Relaxed structures: P6/mmm SrPd5(11-21) on I4/mmm La2O2Te(101)

3 cells of SrPd5(11-21) on 5 of La2O2Te(101), with [1-100] along [1-3-1]; the film is strained by −0.9% and −1.4% in the plane and +1.3% along its normal. The learned potential PET-MAD placed the film on the substrate, for up to three pairs of terminations. DFT then relaxed up to 6 Å on each side of the interface, with the rest of the substrate held and the rest of the film rigid, and the same atoms of each slab alone.

The interface (50 La, 50 O, 90 Pd, 18 Sr and 25 Te atoms), relaxed in r2SCAN+rVV10:
233
Lattice="-6.1695 -6.8511 0 14.3955 -6.8511 0 0 0 44.8" pbc="T T F"
La 8.226 -13.298 6.512
La -2.057 -6.447 6.512
La 2.056 -6.447 6.512
La 6.169 -6.447 6.512
La 10.282 -6.447 6.512
O 6.169 -12.298 6.649
O -4.113 -5.447 6.649
O 0 -5.447 6.649
O 4.113 -5.447 6.649
O 8.226 -5.447 6.649
Te 0.001 -8.894 7.572
Te 4.114 -8.894 7.572
Te 8.227 -8.894 7.572
Te 12.34 -8.894 7.572
Te 2.057 -2.043 7.572
O 8.226 -12.569 8.612
O -2.056 -5.718 8.612
O 2.057 -5.718 8.612
O 6.17 -5.718 8.612
O 10.283 -5.718 8.612
La 6.17 -11.399 8.864
La 10.283 -11.399 8.864
La 0 -4.548 8.864
La 4.113 -4.548 8.864
La 8.226 -4.548 8.864
La -2.057 -7.463 10.247
La 2.056 -7.463 10.247
La 6.169 -7.463 10.247
La 10.282 -7.463 10.247
La 0 -0.612 10.247
O -4.113 -6.273 10.548
O 0 -6.273 10.548
O 4.113 -6.273 10.548
O 8.226 -6.273 10.548
O 12.339 -6.273 10.548
Te 4.113 -9.998 11.521
Te 8.226 -9.998 11.521
Te -2.057 -3.147 11.521
Te 2.057 -3.147 11.521
Te 6.17 -3.147 11.521
O -2.057 -6.881 12.501
O 2.056 -6.881 12.501
O 6.17 -6.881 12.501
O 10.282 -6.881 12.501
O 0 -0.03 12.501
La 6.17 -12.592 12.86
La -4.113 -5.741 12.86
La 0 -5.741 12.86
La 4.113 -5.741 12.86
La 8.226 -5.741 12.86
La -2.057 -8.639 14.104
La 2.057 -8.639 14.104
La 6.17 -8.639 14.104
La 10.283 -8.639 14.104
La 0 -1.788 14.104
O -4.113 -7.499 14.463
O 0 -7.499 14.463
O 4.113 -7.499 14.463
O 8.226 -7.499 14.463
O 12.339 -7.499 14.463
Te 4.113 -11.233 15.444
Te 8.226 -11.233 15.444
Te -2.057 -4.382 15.444
Te 2.056 -4.382 15.444
Te 6.17 -4.382 15.444
O -2.057 -8.116 16.425
O 2.057 -8.116 16.425
O 6.17 -8.116 16.425
O 10.283 -8.116 16.425
O 0 -1.265 16.425
La -4.113 -6.976 16.784
La 0 -6.976 16.784
La 4.113 -6.976 16.784
La 8.226 -6.976 16.784
La 12.339 -6.976 16.784
La 2.056 -9.874 18.028
La 6.17 -9.874 18.028
La 10.283 -9.874 18.028
La 0 -3.023 18.028
La 4.113 -3.023 18.028
O 0 -8.733 18.386
O 4.113 -8.733 18.386
O 8.226 -8.733 18.386
O 12.339 -8.733 18.386
O 2.057 -1.882 18.386
Te 8.226 -12.468 19.367
Te -2.057 -5.617 19.367
Te 2.056 -5.617 19.367
Te 6.17 -5.617 19.367
Te 10.283 -5.617 19.367
O 2.074 -9.31 20.315
O 6.169 -9.319 20.336
O 10.271 -9.307 20.337
O 4.106 -2.442 20.336
O -0.003 -2.49 20.352
La 0.016 -8.123 20.594
La 4.119 -8.177 20.669
La 8.21 -8.17 20.652
La 12.337 -8.181 20.653
La 2.042 -1.348 20.693
La 10.273 -11.084 22.012
La 4.178 -4.176 22.024
La 6.133 -11.032 22.075
La -0.036 -4.154 22.136
La 8.228 -4.163 22.058
O 8.214 -9.921 22.218
O 6.175 -2.98 22.162
O 4.129 -9.858 22.317
O 2.083 -3.065 22.326
O -2.099 -3.014 22.275
Te 2.094 -6.619 23.037
Te 8.113 -13.617 23.128
Te 6.192 -6.723 23.445
Te 10.285 -6.514 23.714
Te -2.281 -6.567 23.802
O 10.269 -10.338 24.222
O 1.976 -10.148 24.152
La 0.022 -8.915 24.3
O 4.352 -3.48 24.298
O 6.184 -10.381 24.381
La 8.245 -9.239 24.43
O -0.11 -3.487 24.372
La 12.238 -9.157 24.524
La 4.072 -9.246 24.637
La 2.186 -2.56 24.614
Pd 8.099 -6.461 25.378
Pd -5.313 -6.626 25.521
Pd 1.602 -6.727 25.568
Pd 10.627 -6.975 26.416
Pd 10.22 -11.218 26.477
Sr 5.726 -4.656 26.476
Sr 6.582 -11.542 26.594
Pd -2.877 -6.808 26.589
Sr -0.581 -4.696 26.603
Pd 6.254 -7.808 26.704
Pd 13.218 -7.716 26.81
Pd 9.376 -4.598 26.779
Pd 1.845 -9.068 26.945
Pd -0.451 -7.824 26.882
Pd 2.449 -4.576 26.855
Pd 3.761 -6.875 26.968
Pd 8.671 -8.893 27.052
Pd 1.133 -2.022 27.1
Pd 11.179 -9.171 27.836
Pd 4.325 -9.262 27.899
Pd 3.606 -2.359 27.87
Pd -2.82 -4.742 28.824
Pd 9.139 -10.55 29.048
Pd -0.182 -9.382 29.025
Pd 6.74 -9.342 28.979
Pd -0.87 -2.451 29.047
Pd 4.645 -11.579 29.066
Pd 2.225 -10.499 29.114
Pd -1.629 -7.069 29.12
Pd 5.317 -7.059 29.112
Pd 12.069 -7.025 29.077
Sr 8.729 -6.933 29.137
Pd 3.968 -4.741 29.062
Sr 1.882 -7.074 29.237
Sr -4.931 -6.926 29.178
Pd 1.549 -3.61 29.159
Pd 7.003 -11.695 30.238
Pd -0.566 -4.849 30.234
Pd 6.308 -4.85 30.278
Pd 9.389 -11.798 31.399
Pd 1.163 -9.514 31.399
Sr 4.591 -9.514 31.399
Pd 8.018 -9.514 31.399
Sr 11.446 -9.514 31.399
Pd -0.208 -7.231 31.399
Pd 6.647 -7.231 31.399
Pd 13.502 -7.231 31.399
Pd -2.607 -6.089 31.399
Pd 4.248 -6.089 31.399
Pd 11.103 -6.089 31.399
Pd 1.849 -4.947 31.399
Pd 8.704 -4.947 31.399
Pd 0.478 -2.663 31.399
Sr 3.905 -2.663 31.399
Pd -4.665 -7.333 32.562
Pd 2.19 -7.333 32.562
Pd 9.045 -7.333 32.562
Sr 7.33 -12.003 33.725
Pd 2.532 -9.719 33.725
Pd 9.386 -9.719 33.725
Pd 0.132 -8.577 33.725
Pd 6.987 -8.577 33.725
Pd -2.267 -7.436 33.725
Pd 4.588 -7.436 33.725
Pd 11.443 -7.436 33.725
Pd -3.638 -5.152 33.725
Sr -0.211 -5.152 33.725
Pd 3.217 -5.152 33.725
Sr 6.644 -5.152 33.725
Pd 10.072 -5.152 33.725
Pd 1.846 -2.868 33.725
Pd -0.553 -1.726 33.725
Pd 4.929 -9.82 34.887
Pd -2.612 -2.969 34.887
Pd 4.243 -2.969 34.887
Sr -4.37 -7.598 35.927
Sr 2.485 -7.598 35.927
Sr 9.34 -7.598 35.927
Pd 2.836 -11.07 36.021
Pd 9.691 -11.07 36.021
Pd -0.898 -7.605 36.024
Pd 5.957 -7.605 36.024
Pd 12.812 -7.605 36.024
Pd 2.151 -4.219 36.021
Pd 5.231 -12.19 36.079
Pd 0.451 -9.884 36.081
Pd 7.306 -9.884 36.081
Pd -2.31 -5.339 36.079
Pd 4.545 -5.339 36.079
Pd -0.234 -3.033 36.081
Pd 7.617 -12.261 37.248
Pd 0.077 -5.41 37.248
Pd 6.932 -5.41 37.248
Pd 1.918 -10.095 38.329
Pd 8.773 -10.095 38.329
Sr 5.148 -10.014 38.29
Pd 0.614 -7.818 38.267
Pd 7.469 -7.818 38.267
Pd -1.955 -6.784 38.33
Pd 4.9 -6.784 38.33
Pd 11.755 -6.784 38.33
Pd -4.336 -5.694 38.268
Pd 2.519 -5.694 38.268
Pd 9.374 -5.694 38.268
Sr -2.393 -3.163 38.29
Pd 1.232 -3.244 38.329
Sr 4.462 -3.163 38.29
Pd -0.072 -0.967 38.267

The strained slab of P6/mmm SrPd5(11-21) alone (90 Pd and 18 Sr atoms), relaxed in r2SCAN+rVV10:
108
Lattice="-6.1695 -6.8511 0 14.3955 -6.8511 0 0 0 25.6" pbc="T T F"
Pd -5.407 -6.69 6.466
Pd 1.448 -6.69 6.466
Pd 8.303 -6.69 6.466
Sr 6.709 -11.468 7.498
Sr -0.832 -4.616 7.498
Sr 6.023 -4.617 7.498
Pd 9.998 -11.423 7.579
Pd 1.853 -9.026 7.632
Pd 8.708 -9.026 7.632
Pd -0.549 -7.91 7.578
Pd 6.306 -7.91 7.578
Pd 13.161 -7.91 7.578
Pd -3.051 -6.859 7.63
Pd 3.804 -6.859 7.629
Pd 10.659 -6.859 7.63
Pd 2.458 -4.572 7.579
Pd 9.313 -4.572 7.579
Pd 1.168 -2.175 7.632
Pd 4.283 -9.262 8.639
Pd 11.138 -9.262 8.639
Pd 3.597 -2.411 8.64
Pd 4.627 -11.63 9.816
Pd -0.19 -9.364 9.815
Pd 6.665 -9.364 9.815
Pd -2.914 -4.78 9.816
Pd 3.941 -4.779 9.816
Pd -0.875 -2.513 9.815
Pd 2.217 -10.461 9.881
Pd 9.072 -10.461 9.881
Pd -1.588 -7.074 9.88
Pd 5.267 -7.074 9.88
Pd 12.122 -7.074 9.879
Sr -5.019 -7.036 9.893
Sr 1.836 -7.036 9.893
Sr 8.691 -7.036 9.893
Pd 1.531 -3.61 9.881
Pd 6.986 -11.714 11.026
Pd -0.555 -4.863 11.026
Pd 6.301 -4.863 11.026
Pd 9.384 -11.817 12.168
Pd 1.158 -9.534 12.168
Sr 4.586 -9.534 12.168
Pd 8.013 -9.534 12.168
Sr 11.441 -9.534 12.168
Pd -0.213 -7.25 12.168
Pd 6.642 -7.25 12.168
Pd 13.497 -7.25 12.168
Pd -2.612 -6.108 12.168
Pd 4.243 -6.108 12.168
Pd 11.098 -6.108 12.168
Pd 1.844 -4.966 12.168
Pd 8.699 -4.966 12.168
Pd 0.473 -2.683 12.168
Sr 3.9 -2.683 12.168
Pd -4.67 -7.352 13.331
Pd 2.185 -7.352 13.331
Pd 9.04 -7.352 13.331
Sr 7.325 -12.022 14.494
Pd 2.526 -9.739 14.494
Pd 9.381 -9.739 14.494
Pd 0.127 -8.597 14.494
Pd 6.982 -8.597 14.494
Pd -2.272 -7.455 14.494
Pd 4.583 -7.455 14.494
Pd 11.438 -7.455 14.494
Pd -3.643 -5.171 14.494
Sr -0.216 -5.171 14.494
Pd 3.212 -5.171 14.494
Sr 6.639 -5.171 14.494
Pd 10.067 -5.171 14.494
Pd 1.841 -2.888 14.494
Pd -0.558 -1.746 14.494
Pd 4.924 -9.84 15.655
Pd -2.617 -2.989 15.655
Pd 4.238 -2.989 15.655
Sr -4.375 -7.617 16.695
Sr 2.48 -7.617 16.695
Sr 9.335 -7.617 16.695
Pd 5.226 -12.209 16.848
Pd 2.831 -11.089 16.79
Pd 9.686 -11.089 16.79
Pd 0.446 -9.903 16.85
Pd 7.301 -9.903 16.85
Pd -0.903 -7.624 16.793
Pd 5.952 -7.624 16.793
Pd 12.807 -7.624 16.793
Pd -2.315 -5.358 16.848
Pd 4.54 -5.358 16.848
Pd 2.145 -4.238 16.79
Pd -0.239 -3.052 16.85
Pd 7.612 -12.28 18.016
Pd 0.072 -5.429 18.016
Pd 6.926 -5.429 18.016
Pd 0.608 -7.837 19.035
Pd 7.464 -7.837 19.035
Pd -4.341 -5.713 19.036
Pd 2.514 -5.713 19.036
Pd 9.369 -5.713 19.036
Pd -0.077 -0.986 19.035
Pd 1.913 -10.114 19.098
Pd 8.768 -10.114 19.098
Sr 5.143 -10.034 19.059
Pd -1.96 -6.803 19.098
Pd 4.895 -6.803 19.098
Pd 11.75 -6.803 19.098
Pd 1.227 -3.263 19.098
Sr -2.398 -3.183 19.059
Sr 4.457 -3.183 19.059

The interface (50 La, 50 O, 90 Pd, 18 Sr and 25 Te atoms), relaxed in r2SCAN+rVV10:
233
Lattice="-6.1695 -6.8511 0 14.3955 -6.8511 0 0 0 46.08" pbc="T T F"
La 8.226 -13.298 6.712
La -2.057 -6.447 6.712
La 2.056 -6.447 6.712
La 6.169 -6.447 6.712
La 10.282 -6.447 6.712
O 6.169 -12.298 6.849
O -4.113 -5.447 6.849
O 0 -5.447 6.849
O 4.113 -5.447 6.849
O 8.226 -5.447 6.849
Te 0.001 -8.894 7.772
Te 4.114 -8.894 7.772
Te 8.227 -8.894 7.772
Te 12.34 -8.894 7.772
Te 2.057 -2.043 7.772
O 8.226 -12.569 8.812
O -2.056 -5.718 8.812
O 2.057 -5.718 8.812
O 6.17 -5.718 8.812
O 10.283 -5.718 8.812
La 6.17 -11.399 9.063
La 10.283 -11.399 9.063
La 0 -4.548 9.063
La 4.113 -4.548 9.063
La 8.226 -4.548 9.063
La -2.057 -7.463 10.447
La 2.056 -7.463 10.447
La 6.169 -7.463 10.447
La 10.282 -7.463 10.447
La 0 -0.612 10.447
O -4.113 -6.273 10.748
O 0 -6.273 10.748
O 4.113 -6.273 10.748
O 8.226 -6.273 10.748
O 12.339 -6.273 10.748
Te 4.113 -9.998 11.721
Te 8.226 -9.998 11.721
Te -2.057 -3.147 11.721
Te 2.057 -3.147 11.721
Te 6.17 -3.147 11.721
O -2.057 -6.881 12.701
O 2.056 -6.881 12.701
O 6.17 -6.881 12.701
O 10.282 -6.881 12.701
O 0 -0.03 12.701
La 6.17 -12.592 13.06
La -4.113 -5.741 13.06
La 0 -5.741 13.06
La 4.113 -5.741 13.06
La 8.226 -5.741 13.06
La -2.057 -8.639 14.304
La 2.057 -8.639 14.304
La 6.17 -8.639 14.304
La 10.283 -8.639 14.304
La 0 -1.788 14.304
O -4.113 -7.499 14.663
O 0 -7.499 14.663
O 4.113 -7.499 14.663
O 8.226 -7.499 14.663
O 12.339 -7.499 14.663
Te 4.113 -11.233 15.644
Te 8.226 -11.233 15.644
Te -2.057 -4.382 15.644
Te 2.056 -4.382 15.644
Te 6.17 -4.382 15.644
O -2.057 -8.116 16.625
O 2.057 -8.116 16.625
O 6.17 -8.116 16.625
O 10.283 -8.116 16.625
O 0 -1.265 16.625
La -4.113 -6.976 16.984
La 0 -6.976 16.984
La 4.113 -6.976 16.984
La 8.226 -6.976 16.984
La 12.339 -6.976 16.984
La 2.056 -9.874 18.228
La 6.17 -9.874 18.228
La 10.283 -9.874 18.228
La 0 -3.023 18.228
La 4.113 -3.023 18.228
O 0 -8.733 18.587
O 4.113 -8.733 18.587
O 8.226 -8.733 18.587
O 12.339 -8.733 18.587
O 2.057 -1.882 18.587
Te 8.226 -12.468 19.567
Te -2.057 -5.617 19.567
Te 2.056 -5.617 19.567
Te 6.17 -5.617 19.567
Te 10.283 -5.617 19.567
O 2.042 -9.294 20.518
O 6.166 -9.275 20.516
O 0.001 -2.487 20.52
O 4.12 -2.407 20.527
O 10.287 -9.269 20.578
La 0.011 -8.139 20.848
La 8.205 -8.139 20.82
La 2.031 -1.276 20.799
La 12.383 -8.218 20.878
La 4.088 -8.145 20.852
La 6.198 -10.999 22.18
La 4.108 -4.179 22.224
La 0.084 -4.181 22.298
La 8.165 -4.121 22.256
La 10.238 -10.983 22.356
O 4.086 -9.925 22.393
O 8.208 -9.774 22.444
O 2.08 -2.965 22.378
O -2.029 -3.04 22.541
O 6.162 -2.976 22.454
Te 8.117 -13.55 23.446
Te 2.015 -6.728 23.581
Te 6.247 -6.537 23.743
O 6.132 -10.231 24.295
O 4.066 -3.349 24.327
Te -2.02 -6.207 24.43
O 2.061 -10.325 24.487
O 10.066 -10.295 24.518
O 0.288 -3.465 24.507
La 2.161 -2.017 24.541
La 4.122 -9.075 24.607
La 8.051 -9.115 24.741
La -0.053 -9.211 24.779
La -1.868 -2.581 24.863
Te 10.645 -6.657 25.437
Pd 6.064 -6.906 26.513
Sr 9.372 -11.849 26.573
Pd 5.406 -11.323 26.64
Sr 1.187 -4.745 26.581
Pd 4.789 -4.515 26.604
Pd 1.759 -7.762 26.687
Sr 8.302 -4.569 26.739
Pd -0.912 -7.03 26.769
Pd -2.099 -4.681 26.831
Pd 0.921 -1.167 26.783
Pd 12.896 -6.864 26.862
Pd 8.68 -7.533 26.975
Pd 10.826 -9.038 27.086
Pd 3.361 -2.215 27.061
Pd 4.119 -8.901 27.21
Pd 6.656 -9.255 27.728
Pd -0.243 -9.3 27.924
Pd -1.079 -2.44 28.024
Pd 7.023 -11.628 28.835
Pd 6.181 -4.866 28.892
Pd 2.154 -9.298 29.03
Pd 1.381 -2.618 29.005
Pd 8.895 -9.363 29.087
Pd 0.654 -7.078 29.077
Pd -0.694 -4.793 29.144
Pd 0.019 -0.27 29.134
Pd 4.573 -10.592 29.177
Pd 7.358 -7.157 29.18
Pd -3.109 -3.727 29.168
Pd 3.819 -3.74 29.161
Sr -2.717 -7.126 29.304
Sr 11.017 -7.01 29.254
Sr 4.106 -6.946 29.272
Pd 8.511 -4.895 30.195
Pd 9.208 -11.752 30.296
Pd 1.676 -4.911 30.303
Pd 7.105 -12.947 31.38
Sr -0.008 -9.613 31.377
Pd 3.37 -9.571 31.414
Sr 6.804 -9.617 31.396
Pd 10.21 -9.562 31.435
Pd 1.993 -7.293 31.448
Pd 8.833 -7.273 31.43
Pd -0.393 -6.153 31.437
Pd 6.445 -6.076 31.429
Sr -0.711 -2.721 31.429
Pd 2.668 -2.695 31.411
Pd 4.67 -11.855 31.525
Pd -4.883 -7.244 31.506
Pd -2.813 -4.989 31.505
Pd 4.025 -4.966 31.533
Pd -2.451 -7.395 32.59
Pd 4.404 -7.395 32.59
Pd 11.259 -7.395 32.59
Pd 6.117 -12.065 33.753
Sr 9.544 -12.065 33.753
Pd 4.746 -9.781 33.753
Pd 11.601 -9.781 33.753
Pd 2.346 -8.639 33.753
Pd 9.201 -8.639 33.753
Pd -0.053 -7.498 33.753
Pd 6.802 -7.498 33.753
Pd 13.657 -7.498 33.753
Pd -1.424 -5.214 33.753
Sr 2.004 -5.214 33.753
Pd 5.431 -5.214 33.753
Sr 8.859 -5.214 33.753
Pd 4.06 -2.93 33.753
Pd 1.661 -1.788 33.753
Pd 0.291 -9.885 34.902
Pd 7.146 -9.884 34.902
Pd -0.395 -3.034 34.902
Pd 5.065 -11.138 36.043
Sr -2.112 -7.698 36.036
Pd 1.323 -7.679 36.044
Sr 4.743 -7.698 36.036
Pd 8.178 -7.679 36.044
Sr 11.598 -7.698 36.036
Pd -2.475 -4.287 36.043
Pd 4.38 -4.287 36.043
Pd 0.637 -0.828 36.044
Pd 7.469 -12.243 36.09
Pd 2.661 -9.968 36.092
Pd 9.516 -9.968 36.092
Pd -0.072 -5.392 36.09
Pd 6.783 -5.392 36.09
Pd 1.975 -3.117 36.092
Pd -4.549 -5.484 37.276
Pd 2.306 -5.484 37.276
Pd 9.161 -5.484 37.276
Pd 2.773 -7.893 38.329
Pd 9.627 -7.893 38.329
Pd -2.116 -5.708 38.336
Pd 4.739 -5.708 38.336
Pd 11.594 -5.708 38.336
Pd 2.087 -1.042 38.329
Pd 4.113 -10.2 38.355
Pd 10.968 -10.2 38.355
Sr 7.43 -10.137 38.428
Pd 0.302 -6.822 38.353
Pd 7.157 -6.822 38.353
Pd 14.012 -6.822 38.353
Sr -0.11 -3.287 38.428
Pd 3.428 -3.349 38.355
Sr 6.745 -3.287 38.428
Pd -1.679 -8.094 39.421
Pd 5.176 -8.094 39.421
Pd 12.031 -8.094 39.421

The strained slab of P6/mmm SrPd5(11-21) alone (90 Pd and 18 Sr atoms), relaxed in r2SCAN+rVV10:
108
Lattice="-6.1695 -6.8511 0 14.3955 -6.8511 0 0 0 25.6" pbc="T T F"
Pd 5.33 -11.468 6.524
Pd 1.696 -7.887 6.525
Pd 8.552 -7.887 6.525
Pd -2.211 -4.617 6.524
Pd 4.644 -4.617 6.524
Pd 1.011 -1.036 6.525
Sr 8.954 -11.509 6.561
Pd 4.071 -9.003 6.588
Pd 10.926 -9.003 6.588
Pd -0.877 -6.884 6.586
Pd 5.978 -6.884 6.586
Pd 12.833 -6.884 6.586
Sr 1.414 -4.659 6.561
Sr 8.269 -4.659 6.561
Pd 3.386 -2.152 6.588
Pd -0.349 -9.282 7.583
Pd 6.506 -9.282 7.583
Pd -1.034 -2.431 7.583
Pd 6.81 -11.653 8.758
Pd 4.424 -10.471 8.827
Pd 2.029 -9.348 8.764
Pd 8.884 -9.348 8.764
Pd 0.62 -7.083 8.827
Pd 7.475 -7.083 8.827
Pd -0.731 -4.801 8.758
Pd 6.125 -4.801 8.758
Pd -3.116 -3.62 8.827
Pd 3.738 -3.62 8.827
Pd 1.343 -2.497 8.764
Pd -0.066 -0.232 8.827
Sr -2.785 -7.069 8.885
Sr 4.071 -7.069 8.885
Sr 10.925 -7.069 8.885
Pd 9.188 -11.722 9.958
Pd 1.648 -4.871 9.958
Pd 8.503 -4.871 9.958
Pd 7.126 -12.956 11.114
Pd 4.726 -11.816 11.131
Sr -0.052 -9.556 11.095
Sr 6.803 -9.556 11.095
Pd 3.349 -9.537 11.115
Pd 10.204 -9.537 11.115
Pd -4.875 -7.253 11.131
Pd 1.98 -7.253 11.131
Pd 8.835 -7.253 11.131
Pd -0.414 -6.105 11.114
Pd 6.441 -6.105 11.114
Pd -2.815 -4.965 11.131
Pd 4.04 -4.965 11.131
Sr -0.737 -2.705 11.095
Pd 2.663 -2.686 11.115
Pd -2.465 -7.36 12.265
Pd 4.39 -7.36 12.265
Pd 11.245 -7.36 12.265
Pd 6.102 -12.03 13.428
Sr 9.53 -12.03 13.428
Pd 4.731 -9.746 13.428
Pd 11.586 -9.746 13.428
Pd 2.332 -8.604 13.428
Pd 9.187 -8.604 13.428
Pd -0.067 -7.462 13.428
Pd 6.788 -7.462 13.428
Pd 13.643 -7.462 13.428
Pd -1.438 -5.179 13.428
Sr 1.989 -5.179 13.428
Pd 5.417 -5.179 13.428
Sr 8.844 -5.179 13.428
Pd 4.046 -2.895 13.428
Pd 1.646 -1.753 13.428
Pd 0.276 -9.849 14.578
Pd 7.131 -9.849 14.578
Pd -0.41 -2.998 14.578
Pd 5.05 -11.103 15.719
Sr -2.127 -7.663 15.712
Sr 4.728 -7.663 15.712
Sr 11.583 -7.663 15.712
Pd 1.308 -7.643 15.719
Pd 8.163 -7.643 15.719
Pd -2.49 -4.252 15.719
Pd 4.365 -4.252 15.719
Pd 0.623 -0.792 15.719
Pd 7.454 -12.208 15.766
Pd 2.646 -9.932 15.768
Pd 9.501 -9.932 15.768
Pd -0.086 -5.357 15.766
Pd 6.769 -5.357 15.766
Pd 1.961 -3.081 15.768
Pd -4.564 -5.449 16.952
Pd 2.291 -5.449 16.952
Pd 9.146 -5.449 16.952
Pd 4.099 -10.165 18.031
Pd 10.954 -10.165 18.031
Pd 2.758 -7.858 18.005
Pd 9.613 -7.858 18.005
Pd 0.287 -6.787 18.029
Pd 7.142 -6.787 18.029
Pd 13.997 -6.787 18.029
Pd -2.131 -5.672 18.011
Pd 4.724 -5.672 18.011
Pd 11.579 -5.672 18.011
Pd 3.413 -3.314 18.031
Pd 2.072 -1.007 18.005
Sr 7.416 -10.102 18.104
Sr -0.125 -3.251 18.104
Sr 6.73 -3.251 18.104
Pd -1.693 -8.058 19.097
Pd 5.162 -8.058 19.097
Pd 12.017 -8.058 19.097
